Relaxed point defects in Ga3AlO6 (P-1)

Each is one defect in a periodic cell, named by the atoms that it adds and removes. Nearby atoms may have rearranged, and its site needn't be the most stable one. Unless it was free, the lattice is the bulk crystal's, which may come from another functional.

Mo in place of one Ga atom (Al10Ga29MoO60, charge +2, atomic moments summing to 0.9 μB), relaxed in HSE06:
100
Lattice="4.5004 7.4543 5.6025 7.4972 -4.6652 5.5853 9.0047 -1.3901 -5.5928" pbc="T T T"
O 7.5 -1.039 -4.276
O 8.951 -2.501 -2.182
O 12.044 -2.502 -2.17
Ga 6.008 0.674 -1.667
Ga 8.981 0.7 -1.556
Ga 12.034 0.655 -1.551
O 4.486 -0.291 -1.384
O 10.496 -0.302 -1.438
O 7.506 -0.331 -1.336
O 13.532 -0.343 -1.331
Al 7.5 -2.177 -1.011
Ga 10.489 -2.197 -1.044
Al 13.494 -2.183 -1.019
Ga 11.998 3.875 -1.044
O 13.532 -4.007 -0.385
O 5.972 1.999 -0.347
O 11.971 2.014 -0.32
O 9.054 2.056 -0.329
O 14.999 -2.06 0.349
O 6.034 -1.991 0.323
O 8.966 -2.029 0.348
O 12.042 -1.998 0.326
O 13.55 4.059 0.342
O 10.477 4.023 0.364
Ga 11.981 -3.861 1.041
Al 14.921 -3.885 0.957
Al 4.571 2.17 0.975
Al 10.509 2.195 1.035
Ga 7.532 2.203 1.085
Ga 13.52 2.188 1.076
O 1.509 0.325 1.335
O 4.481 0.346 1.325
O 10.497 0.333 1.322
O 7.527 0.303 1.402
O 13.516 0.292 1.379
Ga 3.066 -0.775 1.648
Ga 5.996 -0.66 1.62
Ga 15.018 -0.708 1.649
Ga 9.027 -0.717 1.675
Ga 11.993 -0.676 1.651
Ga 13.435 5.333 1.657
Ga 10.504 5.368 1.651
O 10.424 -3.506 2.142
O 13.552 -3.528 2.15
O 16.468 -3.58 2.162
O 7.554 -3.504 2.157
O 3.036 2.459 2.189
O 5.949 2.52 2.161
O 9.078 2.532 2.191
O 11.957 2.533 2.171
O 15.068 2.539 2.174
O 11.959 -1.155 3.419
O 15.089 -1.167 3.422
O 17.948 -1.156 3.42
O 5.914 -1.144 3.391
O 4.546 4.92 3.434
O 7.433 4.943 3.413
O 10.568 4.947 3.429
O 9.061 -1.126 3.483
Ga 7.502 -4.019 3.898
Ga 10.476 -3.983 3.897
Ga 6.001 2.108 3.944
Ga 15.018 2.058 3.941
Ga 17.975 2.105 3.923
Ga 9.031 2.066 3.955
Ga 11.999 2.1 3.95
O 7.503 1.089 4.217
O 13.498 1.077 4.207
O 19.483 1.103 4.205
O 10.521 1.047 4.287
O 16.514 1.046 4.256
Ga 7.437 -0.784 4.464
Ga 13.53 -0.807 4.52
Ga 8.997 5.259 4.509
Al 10.56 -0.774 4.561
Al 16.516 -0.785 4.598
Al 6.002 5.26 4.576
O 6.033 3.44 5.234
O 8.959 3.409 5.244
O 14.959 3.401 5.245
O 12.042 3.453 5.23
O 7.461 -2.673 5.261
O 10.535 -2.639 5.254
O 15.04 -0.613 5.931
O 7.45 5.411 5.939
O 11.937 -0.672 5.966
O 9.057 -0.65 6.028
Al 7.485 3.581 6.582
Ga 10.5 3.614 6.637
Al 13.482 3.587 6.583
Mo 9.001 -2.481 6.659
O 7.479 1.736 6.895
O 13.482 1.749 6.915
O 10.518 1.715 6.965
O 16.5 1.709 6.969
Ga 12.018 0.697 7.239
Ga 14.977 0.734 7.227
Ga 8.987 0.819 7.294
O 8.928 3.926 7.737
O 13.498 2.456 9.884

Mo in place of one Ga atom (Al10Ga29MoO60, charge +1, atomic moments summing to 1.9 μB), relaxed in HSE06:
100
Lattice="4.5004 7.4543 5.6025 7.4972 -4.6652 5.5853 9.0047 -1.3901 -5.5928" pbc="T T T"
O 7.502 -1.053 -4.273
O 8.946 -2.516 -2.175
O 12.067 -2.527 -2.145
Ga 6.012 0.674 -1.654
Ga 8.987 0.697 -1.585
Ga 12.042 0.659 -1.61
O 4.486 -0.291 -1.383
O 10.501 -0.302 -1.42
O 7.509 -0.336 -1.329
O 13.536 -0.345 -1.305
Ga 10.497 -2.196 -1.052
Ga 11.995 3.863 -1.059
Al 7.505 -2.181 -1.009
Al 13.509 -2.182 -1.001
O 13.528 -4.015 -0.371
O 5.968 2.001 -0.339
O 11.967 2.006 -0.335
O 9.049 2.052 -0.343
O 6.04 -1.996 0.331
O 8.967 -2.036 0.35
O 12.04 -2.002 0.341
O 13.543 4.05 0.338
O 14.976 -2.053 0.362
O 10.471 4.019 0.357
Ga 11.986 -3.865 1.047
Al 14.931 -3.888 0.966
Al 4.541 2.181 1.013
Al 10.507 2.191 1.015
Ga 7.525 2.2 1.073
Ga 13.513 2.19 1.061
O 4.493 0.337 1.325
O 10.495 0.339 1.319
O 1.526 0.249 1.39
O 7.528 0.302 1.393
O 13.512 0.302 1.392
Ga 6 -0.663 1.634
Ga 3.062 -0.765 1.671
Ga 9.028 -0.715 1.664
Ga 11.99 -0.67 1.651
Ga 15.016 -0.702 1.653
Ga 13.462 5.338 1.656
Ga 10.512 5.358 1.653
O 10.426 -3.523 2.144
O 16.434 -3.57 2.161
O 13.549 -3.54 2.16
O 3.113 2.507 2.204
O 5.962 2.528 2.163
O 9.076 2.535 2.179
O 11.951 2.538 2.16
O 15.065 2.541 2.172
O 15.074 -1.152 3.429
O 5.929 -1.133 3.406
O 11.948 -1.145 3.419
O 17.938 -1.144 3.408
O 4.558 4.937 3.437
O 7.436 4.946 3.42
O 10.565 4.942 3.436
O 9.068 -1.135 3.456
Ga 7.493 -4.017 3.905
Ga 10.477 -3.972 3.91
Ga 5.996 2.104 3.943
Ga 9.027 2.07 3.944
Ga 11.997 2.108 3.939
Ga 15.016 2.064 3.939
Ga 17.975 2.105 3.928
O 7.502 1.096 4.204
O 13.495 1.087 4.203
O 19.477 1.092 4.2
O 10.521 1.059 4.269
O 16.509 1.051 4.259
Ga 7.468 -0.782 4.494
Ga 13.511 -0.803 4.53
Ga 8.996 5.263 4.525
Al 10.537 -0.766 4.571
Al 16.511 -0.784 4.59
Al 6.005 5.269 4.587
O 7.406 -2.667 5.227
O 10.537 -2.629 5.249
O 6.036 3.441 5.234
O 8.962 3.405 5.245
O 12.041 3.448 5.231
O 14.959 3.399 5.248
O 11.955 -0.657 5.949
O 9.038 -0.589 5.948
O 15.041 -0.609 5.931
O 7.463 5.407 5.947
Mo 8.971 -2.493 6.628
Al 7.487 3.581 6.585
Ga 10.501 3.604 6.641
Al 13.485 3.581 6.586
O 7.479 1.74 6.903
O 13.485 1.742 6.913
O 10.519 1.711 6.969
O 16.506 1.7 6.972
Ga 12.017 0.69 7.24
Ga 14.98 0.731 7.233
Ga 8.988 0.784 7.258
O 8.932 3.925 7.741
O 12.056 3.936 7.759
O 13.498 2.463 9.884

Mo in place of one Ga atom (Al10Ga29MoO60, atomic moments summing to 1 μB), loosely relaxed in HSE06:
100
Lattice="4.5004 7.4543 5.6025 7.4972 -4.6652 5.5853 9.0047 -1.3901 -5.5928" pbc="T T T"
O 7.486 -1.073 -4.271
O 10.51 -1.2 -4.147
O 12.074 -2.543 -2.139
Ga 6.014 0.66 -1.653
Ga 8.97 0.695 -1.641
Ga 12.027 0.661 -1.645
O 4.49 -0.31 -1.388
O 10.491 -0.298 -1.404
O 7.5 -0.355 -1.306
O 13.523 -0.344 -1.311
Ga 10.495 -2.193 -1.063
Ga 11.997 3.863 -1.057
Al 7.499 -2.191 -0.995
Al 13.509 -2.181 -0.995
O 13.524 -4.017 -0.361
O 5.984 2 -0.35
O 9.04 2.042 -0.356
O 11.959 2 -0.347
O 6.036 -2.011 0.342
O 12.03 -2 0.34
O 13.532 4.043 0.342
O 8.965 -2.048 0.358
O 14.952 -2.04 0.352
O 10.462 4.012 0.357
Ga 11.988 -3.87 1.045
Al 14.953 -3.886 0.994
Al 4.536 2.177 0.993
Al 10.499 2.182 0.998
Ga 7.524 2.19 1.054
Ga 13.51 2.189 1.052
O 4.487 0.326 1.318
O 10.489 0.339 1.316
O 7.522 0.294 1.392
O 13.515 0.306 1.385
Ga 5.991 -0.667 1.638
Ga 11.99 -0.662 1.638
Ga 3.037 -0.761 1.671
Ga 9.024 -0.717 1.657
Ga 15.015 -0.711 1.652
Ga 10.506 5.345 1.66
Ga 13.461 5.341 1.678
O 10.43 -3.535 2.149
O 5.968 2.523 2.149
O 11.946 2.533 2.148
O 13.529 -3.541 2.165
O 16.338 -3.533 2.178
O 3.165 2.539 2.198
O 9.072 2.527 2.171
O 15.065 2.534 2.168
O 5.927 -1.131 3.407
O 9.067 -1.146 3.44
O 11.955 -1.114 3.406
O 15.065 -1.124 3.434
O 17.939 -1.132 3.409
O 4.565 4.944 3.443
O 7.432 4.937 3.424
O 10.558 4.919 3.443
O 13.427 4.906 3.449
Ga 7.502 -4.004 3.93
Ga 10.49 -3.962 3.926
Ga 5.981 2.101 3.929
Ga 9.02 2.061 3.939
Ga 11.997 2.115 3.931
Ga 15.022 2.068 3.937
Ga 17.983 2.105 3.939
O 7.489 1.099 4.19
O 13.498 1.104 4.202
O 19.484 1.09 4.201
O 10.525 1.069 4.253
O 16.513 1.054 4.264
Ga 7.475 -0.782 4.506
Ga 13.505 -0.791 4.531
Ga 8.992 5.253 4.534
Al 10.533 -0.764 4.568
Al 16.509 -0.788 4.587
Al 6.006 5.275 4.599
O 7.376 -2.65 5.222
O 10.62 -2.601 5.207
O 6.032 3.436 5.229
O 8.96 3.391 5.248
O 12.035 3.437 5.244
O 14.961 3.396 5.252
O 11.983 -0.638 5.938
O 15.046 -0.607 5.931
O 9.045 -0.528 5.887
O 7.469 5.391 5.947
Mo 9.001 -2.486 6.6
Al 7.487 3.57 6.586
Al 13.488 3.577 6.597
Ga 10.503 3.589 6.653
O 7.476 1.736 6.909
O 13.487 1.74 6.918
O 10.516 1.702 6.98
O 16.502 1.69 6.977
Ga 12.017 0.686 7.244
Ga 14.977 0.723 7.237
Ga 8.982 0.757 7.243
O 8.932 3.913 7.747
O 12.057 3.924 7.77
O 13.508 2.467 9.886

Mo in place of one Ga atom (Al10Ga29MoO60, charge -1, atomic moments summing to 3.5 μB), relaxed in HSE06:
100
Lattice="4.5004 7.4543 5.6025 7.4972 -4.6652 5.5853 9.0047 -1.3901 -5.5928" pbc="T T T"
O 7.486 -1.065 -4.271
O 10.515 -1.205 -4.131
O 12.081 -2.548 -2.136
Ga 6.017 0.663 -1.649
Ga 8.973 0.698 -1.638
Ga 12.03 0.66 -1.639
O 4.492 -0.31 -1.389
O 10.492 -0.302 -1.402
O 7.503 -0.356 -1.306
O 13.527 -0.346 -1.31
Ga 10.496 -2.197 -1.068
Ga 11.998 3.86 -1.062
Al 7.5 -2.191 -0.995
Al 13.513 -2.184 -0.994
O 13.532 -4.016 -0.355
O 9.045 2.045 -0.354
O 5.98 2.001 -0.344
O 11.96 2 -0.343
O 6.039 -2.006 0.339
O 12.037 -1.999 0.339
O 13.533 4.048 0.338
O 8.963 -2.047 0.355
O 14.955 -2.042 0.352
O 10.463 4.013 0.353
Ga 11.989 -3.865 1.05
Al 14.953 -3.881 0.999
Al 4.539 2.184 0.998
Al 10.501 2.186 0.998
Ga 7.527 2.196 1.058
Ga 13.512 2.194 1.055
O 4.491 0.335 1.317
O 10.492 0.344 1.314
O 7.524 0.301 1.393
O 13.518 0.31 1.388
Ga 5.993 -0.665 1.641
Ga 11.992 -0.661 1.639
Ga 3.044 -0.76 1.673
Ga 9.026 -0.716 1.656
Ga 15.018 -0.712 1.653
Ga 10.509 5.344 1.66
Ga 13.461 5.343 1.677
O 10.428 -3.53 2.147
O 5.969 2.531 2.149
O 11.945 2.539 2.148
O 13.533 -3.535 2.168
O 16.339 -3.527 2.182
O 3.166 2.544 2.203
O 9.077 2.536 2.171
O 15.068 2.546 2.17
O 5.929 -1.133 3.409
O 9.072 -1.143 3.44
O 11.952 -1.117 3.408
O 15.067 -1.127 3.435
O 17.937 -1.133 3.408
O 4.57 4.94 3.443
O 7.432 4.935 3.424
O 10.562 4.917 3.444
O 13.423 4.901 3.448
Ga 7.501 -4.007 3.927
Ga 10.492 -3.962 3.922
Ga 5.983 2.107 3.931
Ga 9.023 2.065 3.94
Ga 11.998 2.121 3.931
Ga 15.023 2.07 3.938
Ga 17.983 2.11 3.94
O 7.49 1.101 4.187
O 13.497 1.102 4.2
O 19.482 1.089 4.199
O 10.529 1.068 4.252
O 16.514 1.053 4.267
Ga 7.481 -0.782 4.508
Ga 13.505 -0.793 4.527
Ga 8.994 5.251 4.533
Al 10.531 -0.762 4.571
Al 16.511 -0.789 4.586
Al 6.007 5.274 4.601
O 7.384 -2.656 5.221
O 10.616 -2.604 5.204
O 6.036 3.44 5.232
O 12.037 3.44 5.247
O 8.96 3.392 5.252
O 14.96 3.397 5.256
O 11.979 -0.64 5.937
O 15.047 -0.605 5.928
O 9.048 -0.518 5.883
O 7.47 5.394 5.946
Mo 9.005 -2.48 6.6
Al 7.489 3.576 6.587
Al 13.489 3.58 6.595
Ga 10.504 3.595 6.656
O 7.475 1.746 6.911
O 13.488 1.744 6.918
O 10.519 1.709 6.984
O 16.505 1.695 6.98
Ga 12.018 0.685 7.244
Ga 14.979 0.725 7.237
Ga 8.983 0.76 7.241
O 8.931 3.921 7.747
O 12.063 3.93 7.769
O 13.509 2.463 9.891

Sn in place of one Ga atom (Al10Ga29O60Sn, charge +1), loosely relaxed in r2SCAN:
100
Lattice="4.5004 7.4543 5.6025 7.4972 -4.6652 5.5853 9.0047 -1.3901 -5.5928" pbc="T T T"
O 7.495 -1.051 -4.273
O 10.516 -1.19 -4.181
O 12.075 -2.548 -2.145
Ga 6.007 0.671 -1.653
Ga 8.964 0.698 -1.587
Ga 12.045 0.653 -1.586
O 4.486 -0.306 -1.385
O 10.493 -0.305 -1.442
O 7.495 -0.354 -1.317
O 13.54 -0.358 -1.315
Ga 10.496 -2.201 -1.061
Ga 11.996 3.861 -1.059
Al 7.499 -2.189 -1.003
Al 13.512 -2.191 -1.003
O 13.535 -4.013 -0.359
O 5.974 2.001 -0.335
O 11.963 2.006 -0.327
O 9.046 2.054 -0.336
O 14.976 -2.058 0.348
O 6.035 -1.998 0.326
O 8.967 -2.038 0.341
O 12.04 -1.998 0.328
O 10.47 4.016 0.346
O 13.537 4.045 0.328
Ga 11.987 -3.862 1.04
Al 14.931 -3.882 0.995
Al 4.56 2.181 0.998
Al 10.504 2.195 1.012
Ga 7.529 2.205 1.071
Ga 13.513 2.191 1.059
O 4.488 0.346 1.324
O 10.495 0.347 1.313
O 7.526 0.31 1.394
O 13.515 0.303 1.384
Ga 5.997 -0.664 1.635
Ga 11.99 -0.673 1.65
Ga 3.061 -0.779 1.664
Ga 9.027 -0.718 1.658
Ga 15.018 -0.715 1.652
Ga 10.511 5.347 1.655
Ga 13.448 5.321 1.669
O 10.425 -3.501 2.136
O 7.563 -3.497 2.156
O 13.539 -3.516 2.165
O 16.366 -3.528 2.193
O 3.136 2.531 2.219
O 5.959 2.542 2.158
O 9.081 2.553 2.177
O 11.948 2.553 2.154
O 15.067 2.559 2.168
O 5.929 -1.152 3.406
O 15.073 -1.153 3.434
O 17.937 -1.161 3.406
O 11.948 -1.149 3.418
O 4.562 4.923 3.439
O 7.43 4.923 3.419
O 10.564 4.913 3.438
O 13.431 4.907 3.441
O 9.07 -1.135 3.453
Ga 7.502 -4.017 3.902
Ga 10.483 -3.973 3.898
Ga 5.994 2.112 3.941
Ga 9.029 2.075 3.941
Ga 11.997 2.122 3.936
Ga 15.019 2.066 3.935
Ga 17.977 2.113 3.933
O 7.499 1.099 4.204
O 13.493 1.09 4.203
O 19.481 1.091 4.199
O 16.514 1.044 4.259
O 10.526 1.059 4.265
Ga 7.47 -0.779 4.496
Ga 13.509 -0.798 4.53
Ga 8.993 5.252 4.525
Al 10.537 -0.76 4.564
Al 16.511 -0.789 4.587
Al 6.005 5.266 4.589
O 7.442 -2.667 5.235
O 10.557 -2.623 5.223
O 6.034 3.444 5.239
O 12.037 3.448 5.246
O 8.961 3.399 5.255
O 14.961 3.397 5.254
O 11.96 -0.659 5.944
O 9.049 -0.554 5.932
O 15.041 -0.608 5.923
O 7.465 5.397 5.934
Sn 9.004 -2.488 6.645
Al 7.486 3.584 6.585
Ga 10.502 3.608 6.644
Al 13.487 3.586 6.584
O 7.471 1.754 6.906
O 13.488 1.753 6.918
O 10.525 1.72 6.977
O 16.507 1.705 6.977
Ga 12.022 0.687 7.24
Ga 14.981 0.726 7.233
Ga 8.984 0.797 7.258
O 8.927 3.939 7.742
O 13.505 2.454 9.883

Sn in place of one Ga atom (Al10Ga29O60Sn, charge -1), loosely relaxed in r2SCAN:
100
Lattice="4.5004 7.4543 5.6025 7.4972 -4.6652 5.5853 9.0047 -1.3901 -5.5928" pbc="T T T"
O 10.498 -1.317 -4.242
O 7.479 -1.051 -4.24
O 12.067 -2.581 -2.152
Ga 6.014 0.66 -1.682
Ga 12.026 0.689 -1.68
Ga 8.942 0.71 -1.643
O 4.49 -0.317 -1.376
O 10.477 -0.311 -1.415
O 7.487 -0.38 -1.299
O 13.502 -0.366 -1.333
Ga 10.482 -2.208 -1.072
Ga 12.002 3.865 -1.06
Al 7.489 -2.2 -0.987
Al 13.496 -2.187 -1.016
O 13.499 -4.019 -0.366
O 6.009 1.999 -0.371
O 9.058 2.059 -0.353
O 11.948 1.997 -0.339
O 8.952 -2.068 0.348
O 6.023 -2.017 0.335
O 12.003 -2.008 0.308
O 14.908 -2.037 0.303
O 10.467 4.02 0.348
O 13.514 4.015 0.329
Ga 11.931 -3.878 1.03
Al 14.879 -3.871 0.984
Al 4.603 2.207 0.975
Ga 7.574 2.187 1.027
Al 10.514 2.185 0.991
Ga 13.513 2.165 1.033
O 10.49 0.342 1.303
O 4.481 0.356 1.336
O 7.536 0.288 1.37
O 13.522 0.287 1.371
Ga 15.018 -0.764 1.648
Ga 5.994 -0.66 1.63
Ga 9.032 -0.735 1.647
Ga 11.989 -0.677 1.618
Ga 3.05 -0.797 1.652
Ga 10.495 5.345 1.661
Ga 13.432 5.294 1.673
O 10.394 -3.534 2.15
O 13.433 -3.528 2.14
O 6.064 2.535 2.112
O 11.952 2.544 2.138
O 15.071 2.544 2.147
O 9.104 2.537 2.167
O 16.006 -3.311 2.287
O 3.522 2.813 2.31
O 5.915 -1.166 3.389
O 9.069 -1.178 3.427
O 11.945 -1.142 3.385
O 17.935 -1.113 3.403
O 7.431 4.916 3.422
O 10.558 4.896 3.444
O 15.06 -1.045 3.451
O 13.405 4.875 3.453
O 4.59 5.013 3.47
Ga 10.499 -3.93 3.947
Ga 9.004 2.035 3.929
Ga 5.956 2.099 3.891
Ga 11.983 2.125 3.926
Ga 15.021 2.065 3.916
Ga 17.992 2.117 3.925
Ga 7.514 -3.992 3.958
O 10.524 1.047 4.223
O 7.464 1.075 4.161
O 13.487 1.118 4.182
O 19.485 1.1 4.223
O 16.522 1.071 4.272
Ga 7.477 -0.814 4.512
Ga 13.499 -0.774 4.515
Ga 8.989 5.238 4.526
Al 10.526 -0.784 4.564
Al 16.512 -0.765 4.586
Al 6.016 5.289 4.601
O 10.632 -2.586 5.232
O 6.026 3.427 5.213
O 8.961 3.363 5.246
O 7.37 -2.648 5.258
O 12.016 3.434 5.255
O 14.939 3.384 5.252
O 9.042 -0.476 5.827
O 12.025 -0.622 5.878
O 15.066 -0.602 5.917
O 7.486 5.36 5.92
Al 7.481 3.549 6.562
Al 13.463 3.557 6.608
Ga 10.504 3.577 6.653
Sn 8.997 -2.42 6.904
O 7.459 1.73 6.895
O 13.467 1.724 6.905
O 10.531 1.692 6.98
O 16.485 1.685 6.981
Ga 14.958 0.709 7.236
Ga 8.981 0.768 7.223
Ga 12.009 0.625 7.258
O 8.922 3.905 7.728
O 12.048 3.928 7.779
O 13.528 2.468 9.876

Sn in place of one Ga atom (Al10Ga29O60Sn, atomic moments summing to 0.8 μB), loosely relaxed in r2SCAN:
100
Lattice="4.5004 7.4543 5.6025 7.4972 -4.6652 5.5853 9.0047 -1.3901 -5.5928" pbc="T T T"
O 7.501 -1.031 -4.276
O 8.945 -2.531 -2.158
O 12.075 -2.528 -2.165
Ga 6.021 0.646 -1.677
Ga 8.991 0.729 -1.664
Ga 12.03 0.715 -1.668
O 4.486 -0.32 -1.408
O 10.506 -0.281 -1.413
O 7.527 -0.35 -1.339
O 13.516 -0.327 -1.339
Ga 10.512 -2.171 -1.073
Al 7.515 -2.18 -1.006
Al 13.511 -2.171 -1.018
Ga 11.97 3.877 -0.962
O 13.54 -4.003 -0.364
O 5.98 1.966 -0.364
O 11.944 1.995 -0.299
O 9.039 2.051 -0.346
O 6.045 -1.99 0.331
O 8.961 -2.022 0.34
O 12.048 -1.99 0.303
O 14.96 -2.036 0.333
O 10.46 4.019 0.374
O 13.548 4.066 0.423
Al 4.487 2.136 0.94
Al 14.994 -3.861 0.983
Ga 12.007 -3.85 1.037
Ga 7.499 2.203 1.046
Al 10.485 2.185 1.018
Ga 13.507 2.204 1.089
O 4.484 0.336 1.301
O 10.476 0.357 1.313
O 1.516 0.314 1.387
O 7.502 0.318 1.383
O 13.511 0.314 1.388
Ga 5.984 -0.663 1.648
Ga 9.008 -0.692 1.642
Ga 11.977 -0.66 1.6
Ga 15.012 -0.705 1.636
Ga 3.013 -0.714 1.654
Ga 10.539 5.362 1.671
Ga 13.493 5.415 1.69
O 10.452 -3.467 2.137
O 13.569 -3.512 2.15
O 16.439 -3.503 2.136
O 5.912 2.544 2.13
O 3.079 2.557 2.14
O 9.054 2.546 2.179
O 11.925 2.541 2.173
O 15.072 2.534 2.198
O 11.923 -1.183 3.342
O 9.039 -1.151 3.415
O 15.07 -1.154 3.419
O 17.937 -1.15 3.44
O 5.933 -1.143 3.412
O 7.429 4.909 3.439
O 10.576 4.916 3.448
O 4.547 4.831 3.653
Ga 7.507 -3.994 3.94
Ga 10.467 -3.986 3.894
Ga 5.981 2.135 3.931
Ga 17.976 2.113 3.941
Ga 9.017 2.064 3.953
Ga 11.975 2.105 3.951
Ga 15.006 2.063 3.968
O 7.479 1.098 4.194
O 13.478 1.072 4.208
O 19.484 1.088 4.202
O 10.507 1.025 4.26
O 16.509 1.045 4.28
Ga 7.487 -0.793 4.528
Al 10.494 -0.834 4.519
Ga 13.483 -0.843 4.46
Ga 8.998 5.25 4.536
Al 16.498 -0.792 4.589
Al 6.025 5.26 4.677
O 7.447 -2.66 5.241
O 10.497 -2.664 5.201
O 12.044 3.45 5.249
O 14.975 3.43 5.245
O 6.062 3.427 5.284
O 8.96 3.408 5.258
O 11.947 -0.773 5.766
O 9.033 -0.614 5.91
O 15.042 -0.614 5.913
O 7.461 5.405 5.961
Ga 8.999 -2.469 6.624
Al 7.494 3.57 6.617
Al 13.514 3.641 6.587
Ga 10.494 3.629 6.656
O 7.485 1.735 6.923
O 13.613 1.837 6.888
O 16.534 1.71 6.987
O 10.437 1.751 6.964
Ga 15.026 0.706 7.245
Sn 12.058 0.601 7.278
Ga 8.961 0.696 7.255
O 12.069 3.932 7.766
O 8.926 3.963 7.757
O 13.493 2.416 9.856

Sn in place of one Ga atom (Al10Ga29O60Sn, charge +1), loosely relaxed in HSE06:
100
Lattice="4.5004 7.4543 5.6025 7.4972 -4.6652 5.5853 9.0047 -1.3901 -5.5928" pbc="T T T"
O 7.495 -1.056 -4.274
O 10.514 -1.176 -4.185
O 8.932 -2.533 -2.163
O 12.072 -2.532 -2.146
Ga 6.01 0.667 -1.654
Ga 8.97 0.695 -1.597
Ga 12.041 0.651 -1.594
O 4.488 -0.3 -1.383
O 10.495 -0.301 -1.436
O 7.499 -0.345 -1.315
O 13.538 -0.347 -1.314
Ga 10.495 -2.198 -1.062
Ga 11.998 3.865 -1.056
Al 7.499 -2.185 -1.003
Al 13.512 -2.186 -1.002
O 13.54 -4.015 -0.363
O 5.969 2 -0.343
O 9.047 2.048 -0.345
O 11.964 2.003 -0.336
O 6.036 -1.999 0.336
O 8.968 -2.036 0.35
O 12.04 -1.999 0.335
O 13.535 4.049 0.34
O 14.979 -2.055 0.352
O 10.469 4.018 0.355
Ga 11.984 -3.865 1.04
Al 14.933 -3.883 0.998
Al 4.562 2.178 1.001
Al 10.505 2.191 1.012
Ga 7.531 2.2 1.068
Ga 13.514 2.19 1.061
O 4.486 0.337 1.322
O 10.496 0.338 1.311
O 7.525 0.303 1.394
O 13.514 0.301 1.384
Ga 5.996 -0.663 1.635
Ga 11.99 -0.671 1.648
Ga 3.052 -0.771 1.666
Ga 9.026 -0.714 1.66
Ga 15.016 -0.71 1.652
Ga 13.453 5.332 1.671
Ga 10.507 5.355 1.655
O 10.426 -3.52 2.14
O 7.559 -3.513 2.157
O 13.534 -3.533 2.164
O 16.383 -3.539 2.185
O 3.122 2.515 2.209
O 5.966 2.528 2.159
O 9.078 2.536 2.177
O 11.951 2.538 2.156
O 15.064 2.545 2.171
O 5.935 -1.139 3.407
O 11.95 -1.135 3.417
O 15.071 -1.14 3.43
O 17.943 -1.142 3.407
O 4.558 4.936 3.436
O 7.434 4.941 3.42
O 10.561 4.931 3.436
O 9.067 -1.125 3.453
Ga 7.5 -4.024 3.9
Ga 10.484 -3.982 3.899
Ga 5.996 2.108 3.94
Ga 9.03 2.072 3.942
Ga 12 2.117 3.937
Ga 15.02 2.063 3.937
Ga 17.978 2.108 3.933
O 7.501 1.102 4.202
O 13.496 1.094 4.203
O 19.482 1.096 4.203
O 10.527 1.067 4.267
O 16.514 1.051 4.261
Ga 7.471 -0.771 4.492
Ga 13.513 -0.796 4.527
Ga 8.994 5.255 4.526
Al 10.538 -0.753 4.563
Al 16.511 -0.787 4.587
Al 6.003 5.268 4.591
O 7.454 -2.667 5.229
O 10.545 -2.625 5.221
O 6.033 3.44 5.233
O 8.961 3.399 5.247
O 12.037 3.447 5.239
O 14.961 3.398 5.247
O 11.961 -0.658 5.948
O 9.049 -0.567 5.945
O 15.041 -0.608 5.932
O 7.465 5.399 5.943
Al 7.485 3.58 6.586
Ga 10.501 3.604 6.644
Al 13.486 3.583 6.584
Sn 9.001 -2.493 6.65
O 7.472 1.744 6.904
O 13.485 1.745 6.915
O 10.521 1.715 6.976
O 16.503 1.701 6.975
Ga 12.017 0.691 7.239
Ga 14.978 0.73 7.233
Ga 8.984 0.797 7.258
O 8.931 3.922 7.744
O 13.503 2.461 9.884
